Relaxed point defects in PAs2B3 (Imm2)

Each is one defect in a periodic cell, named by the atoms that it adds and removes. Nearby atoms may have rearranged, and its site needn't be the most stable one. Unless it was free, the lattice is the bulk crystal's, which may come from another functional.

One interstitial As atom (As19B27P9, charge -3), loosely relaxed in r2SCAN:
55
Lattice="0 -9.968 0 -9.9684 0 0 -4.9842 -4.984 -7.0519" pbc="T T T"
As -14.835 -8.291 -6.952
B -11.402 -6.629 -6.102
B -8.322 -6.576 -5.955
B -5.144 -6.469 -5.968
B -11.612 -13.379 -5.938
B -8.293 -13.366 -5.939
B -4.961 -13.346 -5.934
B -8.286 -9.975 -5.792
B -4.943 -9.981 -5.75
B -11.605 -9.949 -5.781
As -12.633 -7.733 -4.976
As -9.918 -6.652 -4.757
As -6.623 -13.296 -4.712
P -9.925 -9.983 -4.707
P -6.614 -9.974 -4.692
As -6.744 -6.62 -4.748
As -13.247 -3.342 -4.716
As -9.95 -3.349 -4.714
P -3.281 -10.156 -4.639
As -4.114 -6.321 -4.274
B -3.29 -11.668 -3.567
B -9.946 -11.568 -3.578
B -6.615 -11.563 -3.562
B -9.958 -8.372 -3.594
B -6.625 -8.353 -3.6
B -9.96 -5 -3.468
B -6.653 -4.966 -3.441
B -3.307 -4.794 -3.374
B -3.241 -8.81 -3.319
As -8.28 -11.626 -2.357
As -4.927 -11.631 -2.356
As -8.277 -8.337 -2.368
As -4.942 -8.329 -2.378
P -11.601 -5.002 -2.356
As -11.563 -8.411 -2.297
P -8.293 -4.978 -2.341
P -4.947 -4.931 -2.328
As -11.593 -1.697 -2.335
B -4.919 -3.376 -1.273
B -8.274 -6.587 -1.22
B -4.95 -6.566 -1.248
B -1.652 -6.604 -1.244
B -8.26 -3.374 -1.214
B -1.565 -3.402 -1.186
B -8.299 -9.974 -1.088
B -1.628 -10.003 -1.06
B -4.994 -9.947 -1.105
As -6.494 -3.367 -0.142
P -9.963 -9.957 -0.018
As -9.943 -6.63 -0.01
As -6.592 -6.648 -0.005
As -3.297 -6.641 -0.023
As -3.268 -3.342 -0.024
P -6.617 -0.037 -0.008
P -3.305 -0.023 -0.017

One interstitial As atom (As19B27P9, charge +2, atomic moments summing to 0.5 μB), loosely relaxed in r2SCAN:
55
Lattice="0 -9.968 0 -9.9684 0 0 -4.9842 -4.984 -7.0519" pbc="T T T"
As -11.61 -11.629 -7.011
As -8.314 -11.618 -7.004
As -4.96 -11.603 -6.998
As -11.618 -8.318 -7.013
As -8.315 -8.329 -7.005
As -4.968 -8.332 -6.994
P -11.584 -4.994 -6.996
P -8.334 -4.994 -6.987
As -4.933 -4.986 -6.918
B -11.622 -13.353 -5.874
B -8.286 -13.349 -5.876
B -11.626 -6.591 -5.875
B -8.289 -6.59 -5.877
B -4.984 -13.27 -5.816
B -11.633 -9.961 -5.773
B -8.257 -9.956 -5.784
B -4.986 -6.656 -5.814
B -4.962 -9.96 -5.742
P -9.93 -9.972 -4.794
As -9.951 -6.592 -4.69
As -6.639 -6.638 -4.65
As -3.313 -6.631 -4.665
As -9.95 -3.373 -4.671
As -3.307 -3.344 -4.658
P -6.621 -9.966 -4.648
P -3.293 -9.972 -4.64
As -6.638 -3.329 -4.646
B -3.373 -8.354 -3.559
B -9.93 -11.599 -3.53
B -6.63 -11.57 -3.539
B -3.362 -11.579 -3.542
B -6.619 -8.354 -3.544
B -9.891 -8.329 -3.545
B -9.955 -4.983 -3.376
B -6.635 -4.978 -3.398
B -3.32 -4.983 -3.396
P -10.406 -9.927 -2.555
As -8.204 -8.27 -2.294
As -4.986 -8.316 -2.302
As -1.819 -8.133 -2.311
P -8.286 -4.984 -2.292
P -4.975 -4.987 -2.299
P -1.657 -4.985 -2.295
As -1.791 -1.835 -2.304
As -8.223 -1.695 -2.295
As -4.989 -1.659 -2.308
B -8.294 -6.56 -1.156
B -4.98 -6.58 -1.174
B -8.3 -3.4 -1.159
B -4.984 -3.388 -1.176
B -8.204 -9.965 -1.069
B -4.972 -9.968 -1.057
B -1.662 -6.511 -1.11
B -1.677 -3.456 -1.107
B -1.697 -9.987 -1.038

One interstitial As atom (As19B27P9, charge -2, atomic moments summing to 0.4 μB), loosely relaxed in r2SCAN:
55
Lattice="0 -9.968 0 -9.9684 0 0 -4.9842 -4.984 -7.0519" pbc="T T T"
As -14.858 -8.286 -6.967
P -11.595 -5.029 -7.05
B -11.393 -6.644 -6.058
B -5.187 -6.463 -5.978
B -11.604 -13.387 -5.929
B -8.288 -13.365 -5.933
B -4.959 -13.344 -5.929
B -8.338 -6.584 -5.949
B -11.587 -9.989 -5.797
B -8.278 -9.975 -5.798
B -4.942 -9.98 -5.754
As -12.732 -7.699 -5.089
P -13.237 -10.145 -4.651
P -9.922 -9.991 -4.703
P -6.611 -9.978 -4.691
As -9.915 -6.655 -4.727
As -6.769 -6.623 -4.742
As -9.943 -3.353 -4.709
As -13.244 -3.341 -4.717
As -6.622 -3.332 -4.708
As -4.168 -6.303 -4.268
B -3.296 -11.662 -3.563
B -9.945 -11.578 -3.572
B -6.618 -11.567 -3.564
B -9.929 -8.384 -3.577
B -6.622 -8.36 -3.59
B -9.953 -4.999 -3.456
B -3.183 -8.709 -3.394
B -6.658 -4.964 -3.437
B -3.298 -4.807 -3.372
As -8.278 -11.632 -2.356
As -4.936 -11.632 -2.362
As -8.262 -8.341 -2.352
As -4.926 -8.326 -2.378
As -11.543 -8.39 -2.3
P -11.597 -5.001 -2.35
P -8.293 -4.98 -2.333
P -4.951 -4.936 -2.322
As -11.593 -1.692 -2.34
B -4.914 -3.377 -1.274
B -8.27 -6.589 -1.214
B -4.944 -6.573 -1.24
B -1.638 -6.602 -1.232
B -8.263 -3.376 -1.214
B -1.579 -3.401 -1.188
B -8.293 -9.984 -1.083
B -4.988 -9.959 -1.102
B -1.629 -9.991 -1.073
As -6.496 -3.388 -0.138
P -9.968 -9.948 -0.02
As -6.584 -6.669 -0.009
As -9.935 -6.627 -0.003
As -3.291 -6.646 -0.017
As -3.274 -3.345 -0.021
P -3.308 -0.019 -0.01

One interstitial B atom (As18B28P9, charge +3), loosely relaxed in r2SCAN:
55
Lattice="0 -9.968 0 -9.9684 0 0 -4.9842 -4.984 -7.0519" pbc="T T T"
As -11.675 -11.638 -7.02
B -8.267 -13.35 -5.954
B -11.571 -6.588 -5.985
B -5.036 -6.577 -5.956
B -11.604 -13.396 -5.912
B -4.974 -13.376 -5.924
B -8.297 -6.578 -5.93
B -11.61 -9.965 -5.803
B -4.979 -9.96 -5.809
B -8.277 -9.95 -5.814
As -13.262 -6.682 -4.865
As -9.925 -13.272 -4.742
As -6.631 -13.294 -4.716
P -13.273 -9.987 -4.716
P -9.942 -9.981 -4.722
P -6.628 -9.969 -4.708
As -9.949 -6.628 -4.726
As -6.649 -6.629 -4.715
As -13.271 -3.36 -4.711
B -9.934 -11.565 -3.583
B -6.624 -11.569 -3.585
B -3.308 -11.597 -3.57
B -9.906 -8.373 -3.614
B -6.63 -8.363 -3.601
B -3.31 -8.339 -3.579
B -9.877 -4.95 -3.498
B -6.632 -4.977 -3.467
B -3.316 -5.08 -3.386
B -2.7 -6.485 -2.655
As -11.603 -11.613 -2.388
As -8.278 -11.617 -2.374
As -4.971 -11.615 -2.373
As -11.536 -8.414 -2.41
As -8.27 -8.325 -2.369
As -4.994 -8.291 -2.355
P -8.267 -4.976 -2.352
P -11.465 -4.874 -2.372
P -5.049 -4.991 -2.297
B -8.301 -6.595 -1.251
B -1.657 -6.585 -1.265
B -5.045 -6.591 -1.185
B -8.283 -3.379 -1.24
B -4.964 -3.375 -1.239
B -1.661 -3.337 -1.195
B -8.279 -9.973 -1.119
B -4.95 -9.959 -1.127
B -1.661 -10.001 -1.07
P -9.942 -9.964 -0.018
P -6.611 -9.965 -0.035
P -3.318 -9.966 -0.005
As -9.938 -6.645 -0.015
As -3.37 -6.617 -0.007
As -9.935 -3.339 -0.02
As -6.626 -3.348 -0.033
As -3.322 -3.32 -0.009

One interstitial B atom (As18B28P9, charge +1), loosely relaxed in r2SCAN:
55
Lattice="0 -9.968 0 -9.9684 0 0 -4.9842 -4.984 -7.0519" pbc="T T T"
As -8.362 -11.634 -7.002
B -11.575 -6.58 -5.958
B -8.28 -6.588 -5.952
B -11.607 -13.372 -5.922
B -8.298 -13.355 -5.915
B -4.98 -13.356 -5.933
B -5.008 -6.575 -5.934
B -11.617 -9.976 -5.811
B -8.305 -9.96 -5.794
B -4.993 -9.982 -5.827
As -13.235 -6.704 -4.793
As -9.927 -13.278 -4.723
P -13.283 -10.023 -4.734
P -9.951 -9.961 -4.707
P -6.635 -9.974 -4.707
As -9.922 -6.617 -4.733
As -6.637 -6.636 -4.71
As -13.26 -3.389 -4.71
As -6.629 -3.332 -4.713
B -9.947 -11.553 -3.577
B -6.632 -11.567 -3.581
B -3.317 -11.606 -3.58
B -9.922 -8.351 -3.606
B -6.63 -8.37 -3.587
B -3.348 -8.42 -3.601
B -6.63 -4.973 -3.455
B -9.826 -4.929 -3.499
B -3.417 -5.034 -3.361
B -2.477 -6.36 -2.78
As -11.611 -11.613 -2.383
As -8.284 -11.616 -2.368
As -4.97 -11.627 -2.37
As -11.586 -8.361 -2.439
As -8.279 -8.322 -2.37
As -4.976 -8.316 -2.358
P -8.241 -4.976 -2.353
P -11.403 -4.9 -2.427
P -5.033 -4.978 -2.316
B -8.302 -6.584 -1.249
B -5.01 -6.589 -1.205
B -1.809 -6.585 -1.204
B -8.278 -3.374 -1.231
B -4.984 -3.375 -1.224
B -1.655 -3.376 -1.232
B -8.285 -9.964 -1.108
B -4.965 -9.966 -1.116
B -1.661 -9.968 -1.087
As -9.979 -6.649 -0.067
P -9.945 -9.962 -0.008
P -6.612 -9.97 -0.015
P -3.31 -9.965 -0.001
As -6.659 -6.659 -0.003
As -3.312 -3.351 -0.023
As -9.935 -3.343 -0.016
As -6.619 -3.34 -0.01

One interstitial B atom (As18B28P9, charge +2, atomic moments summing to 0.6 μB), loosely relaxed in r2SCAN:
55
Lattice="0 -9.968 0 -9.9684 0 0 -4.9842 -4.984 -7.0519" pbc="T T T"
As -8.333 -11.624 -7.036
B -11.574 -6.585 -5.973
B -11.602 -13.371 -5.931
B -8.289 -13.354 -5.925
B -4.981 -13.361 -5.932
B -8.295 -6.579 -5.936
B -5.036 -6.576 -5.949
B -11.607 -9.969 -5.811
B -8.287 -9.958 -5.803
B -4.981 -9.965 -5.812
As -13.26 -6.681 -4.847
As -9.936 -13.29 -4.722
As -6.628 -13.298 -4.713
P -13.264 -9.99 -4.723
P -9.942 -9.978 -4.713
P -6.627 -9.972 -4.705
As -9.94 -6.634 -4.727
As -6.648 -6.635 -4.71
As -13.256 -3.348 -4.731
B -9.942 -11.566 -3.579
B -6.63 -11.566 -3.583
B -3.311 -11.582 -3.573
B -9.914 -8.368 -3.606
B -6.631 -8.367 -3.592
B -3.325 -8.36 -3.571
B -9.888 -4.962 -3.484
B -6.632 -4.973 -3.464
B -3.342 -5.017 -3.414
B -2.669 -6.464 -2.726
As -11.607 -11.617 -2.385
As -8.28 -11.62 -2.371
As -4.969 -11.622 -2.375
As -11.55 -8.403 -2.402
As -8.273 -8.326 -2.366
As -4.986 -8.312 -2.353
P -8.262 -4.981 -2.352
P -11.48 -4.89 -2.369
P -5.012 -4.981 -2.328
B -8.29 -6.588 -1.246
B -5.002 -6.583 -1.211
B -1.709 -6.59 -1.239
B -8.285 -3.377 -1.237
B -4.971 -3.373 -1.236
B -1.667 -3.344 -1.199
B -8.283 -9.97 -1.113
B -4.961 -9.967 -1.119
B -1.66 -9.993 -1.074
P -9.941 -9.964 -0.011
P -6.612 -9.969 -0.024
P -3.316 -9.966 0.001
As -6.649 -6.651 -0.001
As -9.939 -6.644 -0.039
As -9.936 -3.345 -0.017
As -6.62 -3.348 -0.027
As -3.323 -3.335 -0.005

P in place of one B atom (As18B26P10, charge +2), loosely relaxed in r2SCAN:
54
Lattice="0 -9.968 0 -9.9684 0 0 -4.9842 -4.984 -7.0519" pbc="T T T"
As -11.625 -8.308 -7.049
P -14.943 -4.994 -7.045
P -11.619 -4.986 -7.041
P -8.302 -4.986 -7.041
B -11.627 -13.353 -5.92
B -8.313 -13.351 -5.923
B -4.987 -13.379 -5.906
B -11.628 -6.579 -5.916
B -8.313 -6.581 -5.918
B -4.988 -6.563 -5.892
B -11.59 -9.962 -5.808
B -8.331 -9.962 -5.821
P -4.955 -9.983 -5.808
P -9.951 -9.971 -4.688
As -13.279 -6.628 -4.709
As -9.964 -6.636 -4.709
As -6.654 -6.626 -4.707
As -13.28 -3.335 -4.711
As -9.964 -3.337 -4.707
As -6.652 -3.334 -4.71
P -13.123 -9.962 -4.577
P -6.773 -9.963 -4.606
B -9.964 -11.575 -3.571
B -6.651 -11.585 -3.552
B -9.964 -8.363 -3.574
B -6.642 -8.339 -3.556
B -3.32 -11.592 -3.545
B -3.329 -8.332 -3.547
B -9.969 -4.98 -3.454
B -6.643 -4.972 -3.448
B -3.335 -4.973 -3.45
As -11.616 -11.62 -2.352
As -8.302 -11.62 -2.357
As -11.616 -8.329 -2.351
As -8.301 -8.33 -2.356
P -11.63 -4.984 -2.365
P -8.306 -4.984 -2.359
As -4.983 -11.611 -2.348
As -4.983 -8.317 -2.339
P -4.985 -4.979 -2.346
B -8.279 -6.583 -1.244
B -4.996 -6.572 -1.221
B -1.71 -6.574 -1.245
B -8.283 -3.383 -1.24
B -4.996 -3.379 -1.226
B -1.705 -3.392 -1.239
B -8.296 -9.969 -1.09
B -4.98 -9.961 -1.089
B -1.661 -9.969 -1.086
As -9.976 -6.793 -0.141
As -9.976 -3.196 -0.116
As -6.641 -6.645 -0.001
As -3.336 -6.644 -0.008
As -3.338 -3.324 -0.004

P in place of one B atom (As18B26P10, charge +1, atomic moments summing to 0.4 μB), loosely relaxed in r2SCAN:
54
Lattice="0 -9.968 0 -9.9684 0 0 -4.9842 -4.984 -7.0519" pbc="T T T"
P -14.945 -14.943 -7.043
P -11.623 -4.99 -7.046
P -8.301 -4.992 -7.045
B -11.628 -13.355 -5.922
B -8.312 -13.358 -5.921
B -4.992 -13.353 -5.907
B -11.625 -6.587 -5.925
B -8.304 -6.591 -5.922
B -4.979 -6.56 -5.922
B -11.591 -9.964 -5.803
B -8.343 -9.972 -5.802
P -4.987 -9.892 -5.764
P -9.959 -9.969 -4.689
As -6.636 -6.658 -4.719
As -13.282 -6.635 -4.718
As -9.962 -6.64 -4.713
As -13.284 -3.333 -4.709
As -9.964 -3.333 -4.704
As -6.652 -3.342 -4.702
P -13.118 -9.969 -4.591
P -6.831 -10.021 -4.554
B -9.968 -11.569 -3.566
B -3.32 -11.582 -3.553
B -9.968 -8.361 -3.571
B -6.659 -8.365 -3.554
B -3.325 -8.34 -3.554
B -6.669 -11.601 -3.541
B -9.964 -4.982 -3.456
B -6.64 -4.996 -3.457
B -3.328 -4.979 -3.454
As -11.627 -11.618 -2.355
As -8.301 -11.625 -2.352
As -4.987 -11.628 -2.354
As -4.987 -8.33 -2.351
P -11.625 -4.98 -2.361
P -8.297 -4.986 -2.36
As -11.621 -8.316 -2.347
As -8.307 -8.318 -2.347
P -4.981 -4.99 -2.349
B -8.27 -3.375 -1.262
B -8.295 -6.572 -1.228
B -4.995 -6.586 -1.224
B -1.7 -6.564 -1.23
B -4.979 -3.388 -1.223
B -1.685 -3.38 -1.247
B -8.305 -9.964 -1.091
B -4.983 -9.974 -1.094
B -1.661 -9.963 -1.089
As -9.926 -3.161 -0.184
As -9.979 -6.723 -0.089
As -6.642 -6.642 -0.002
As -3.336 -6.644 -0.003
As -6.632 -3.334 -0.012
As -3.312 -3.342 -0.003

As in place of one B atom (As19B26P9, charge +2), loosely relaxed in r2SCAN:
54
Lattice="0 -9.968 0 -9.9684 0 0 -4.9842 -4.984 -7.0519" pbc="T T T"
As -11.627 -8.308 -7.049
P -14.942 -4.996 -7.04
P -11.619 -4.987 -7.04
P -8.304 -4.985 -7.04
B -11.628 -13.352 -5.921
B -4.988 -13.386 -5.91
B -8.314 -13.35 -5.923
B -11.628 -6.58 -5.916
B -8.313 -6.581 -5.918
B -4.989 -6.559 -5.894
B -11.577 -9.962 -5.802
B -8.339 -9.961 -5.818
As -4.942 -9.992 -5.812
P -9.949 -9.971 -4.689
As -13.279 -6.629 -4.71
As -9.965 -6.635 -4.71
As -6.654 -6.627 -4.707
As -13.28 -3.333 -4.713
As -9.965 -3.337 -4.708
As -6.653 -3.331 -4.712
P -6.815 -9.961 -4.584
P -13.067 -9.959 -4.539
B -9.964 -11.575 -3.571
B -9.964 -8.362 -3.575
B -6.649 -8.338 -3.553
B -6.66 -11.584 -3.546
B -3.31 -11.592 -3.538
B -3.321 -8.329 -3.541
B -9.97 -4.98 -3.454
B -3.336 -4.973 -3.45
B -6.645 -4.971 -3.449
As -8.301 -11.622 -2.356
As -4.983 -11.607 -2.351
As -8.299 -8.33 -2.358
P -11.631 -4.983 -2.365
P -8.307 -4.984 -2.359
As -11.615 -11.624 -2.348
As -11.615 -8.328 -2.348
As -4.984 -8.32 -2.341
P -4.987 -4.978 -2.346
B -8.278 -6.59 -1.252
B -4.997 -6.573 -1.223
B -1.715 -6.575 -1.249
B -8.284 -3.377 -1.246
B -4.998 -3.377 -1.227
B -1.708 -3.389 -1.242
B -8.296 -9.97 -1.089
B -4.981 -9.961 -1.089
B -1.661 -9.97 -1.082
As -9.981 -6.838 -0.179
As -9.98 -3.163 -0.142
As -6.643 -6.644 -0.001
As -3.338 -6.643 -0.007
As -3.339 -3.324 -0.004

As in place of one B atom (As19B26P9, charge +1, atomic moments summing to 0.5 μB), loosely relaxed in r2SCAN:
54
Lattice="0 -9.968 0 -9.9684 0 0 -4.9842 -4.984 -7.0519" pbc="T T T"
P -11.621 -4.989 -7.046
P -8.303 -4.989 -7.044
P -4.976 -4.98 -7.039
B -11.627 -13.355 -5.923
B -8.313 -13.355 -5.922
B -4.99 -13.367 -5.911
B -11.628 -6.585 -5.924
B -8.308 -6.588 -5.922
B -4.984 -6.554 -5.916
B -11.57 -9.964 -5.801
B -8.354 -9.967 -5.807
As -4.962 -9.925 -5.767
P -9.955 -9.969 -4.693
As -13.283 -6.637 -4.716
As -9.964 -6.638 -4.714
As -6.642 -6.649 -4.716
As -13.282 -3.334 -4.71
As -9.964 -3.336 -4.706
As -6.652 -3.336 -4.706
P -13.032 -9.972 -4.54
P -6.888 -9.997 -4.531
B -9.968 -11.571 -3.568
B -9.968 -8.36 -3.574
B -6.675 -11.592 -3.541
B -3.307 -11.589 -3.542
B -6.664 -8.352 -3.548
B -3.317 -8.337 -3.547
B -9.967 -4.982 -3.455
B -6.643 -4.986 -3.455
B -3.329 -4.979 -3.455
As -11.625 -11.623 -2.35
As -8.302 -11.625 -2.353
As -4.987 -11.62 -2.359
As -4.986 -8.329 -2.354
P -11.628 -4.982 -2.36
P -8.302 -4.985 -2.358
P -4.983 -4.986 -2.35
As -11.62 -8.316 -2.345
As -8.304 -8.317 -2.35
B -8.281 -3.373 -1.256
B -8.287 -6.583 -1.239
B -4.993 -6.585 -1.227
B -1.704 -6.57 -1.237
B -4.986 -3.383 -1.228
B -1.696 -3.382 -1.247
B -8.303 -9.964 -1.09
B -4.982 -9.97 -1.095
B -1.662 -9.964 -1.086
As -9.949 -3.129 -0.194
As -9.974 -6.792 -0.141
As -6.639 -6.643 -0.005
As -3.335 -6.642 -0.005
As -6.637 -3.332 -0.009
As -3.321 -3.339 -0.004

B in place of one As atom (As17B28P9, charge -1, atomic moments summing to 0.7 μB), loosely relaxed in r2SCAN:
54
Lattice="0 -9.968 0 -9.9684 0 0 -4.9842 -4.984 -7.0519" pbc="T T T"
P -4.981 -14.904 -7.041
B -4.995 -11.605 -7.049
As -4.988 -8.35 -7.047
P -11.628 -4.981 -7.044
P -8.299 -4.979 -7.044
B -4.963 -13.184 -6.051
B -11.628 -13.349 -5.916
B -8.301 -13.347 -5.916
B -4.982 -10.156 -5.937
B -11.629 -6.587 -5.917
B -8.308 -6.585 -5.917
B -4.98 -6.581 -5.925
B -11.63 -9.979 -5.796
B -8.305 -9.976 -5.793
As -6.62 -13.278 -4.737
As -3.349 -13.29 -4.731
P -9.971 -9.967 -4.694
P -6.627 -9.986 -4.727
P -3.348 -9.986 -4.728
As -9.968 -6.637 -4.7
As -6.642 -6.637 -4.706
As -3.323 -6.638 -4.703
As -9.969 -3.331 -4.703
B -9.97 -11.569 -3.566
B -6.65 -11.573 -3.576
B -3.318 -11.573 -3.578
B -9.969 -8.377 -3.562
B -6.644 -8.383 -3.577
B -3.309 -8.386 -3.574
B -9.967 -4.98 -3.436
B -6.641 -4.991 -3.439
B -3.305 -4.986 -3.435
As -8.308 -11.617 -2.356
As -4.982 -11.621 -2.364
As -1.666 -11.612 -2.357
As -4.979 -8.318 -2.359
As -8.322 -8.291 -2.328
As -1.645 -8.281 -2.321
P -8.34 -5.001 -2.304
P -4.98 -4.989 -2.339
P -1.639 -5.002 -2.303
B -4.976 -6.592 -1.206
B -8.317 -3.384 -1.219
B -4.985 -3.385 -1.217
B -1.653 -3.379 -1.221
B -8.305 -9.965 -1.101
B -4.977 -9.969 -1.096
B -1.649 -9.959 -1.1
B -8.476 -6.601 -1.088
B -1.455 -6.577 -1.07
As -6.689 -6.638 -0.014
As -3.278 -6.633 -0.009
As -6.649 -3.339 -0.002
As -3.318 -3.336 -0.002
